Crystal record: YZn3Al2 (Cmmm)

YZn3Al2 was modelled from YCu3Al2 (Cmmm; itself a constructed crystal) by replacing Cu by Zn.

Method
We optimised the atoms and lattice with plane-wave r2SCAN in VASP, keeping the symmetry. For comparison we relaxed it with the machine-learned potential PET-OMat-S and BEEF-vdW (VASP).

Computing times, on virtual CPUs of a shared Intel Xeon server
Method | k-points | One run
r2SCAN (VASP) | 9×9×9 | 4.5 min on 6 CPUs
BEEF-vdW (VASP) | 9×9×9 | 3.5 min on 1 CPU
PET-OMat-S | n/a | under 1 s on 1 CPU
One run is the wall time to compute the 6-atom cell from scratch, at fixed geometry with those k-points, plus any analysis of its bands, orbitals and charges, which differs between methods.

BEEF-vdW is a GGA with nonlocal correlation for dispersion forces, fitted with surface chemistry in mind. The density of states is a broadened average over interpolated bands, and can be 20% or more from the value at the Fermi level itself.

Structure
The crystal is orthorhombic, Cmmm (No. 65), with a = 5.476 Å, b = 9.200 Å, c = 4.137 Å. Its sites are Al 4f (1/4, 1/4, 1/2); Zn 2c (0, 1/2, 1/2), 4i (0, 0.337, 0); Y 2a (0, 0, 0).

Properties
Property | r2SCAN | PET-OMat-S | BEEF-vdW
Formation energy (eV/atom) | −0.315 | −0.285 | −0.246
Volume per atom (Å³) | 17.37 | 17.86 | 18.01
Bulk modulus (GPa) | n/a | 76 | n/a
Density of states at E_F (states/eV per atom) | 0.43 | n/a | 0.47

It has no band gap in r2SCAN.

Stability
At 0 K, PET-OMat-S finds a vibration that is very soft or unstable.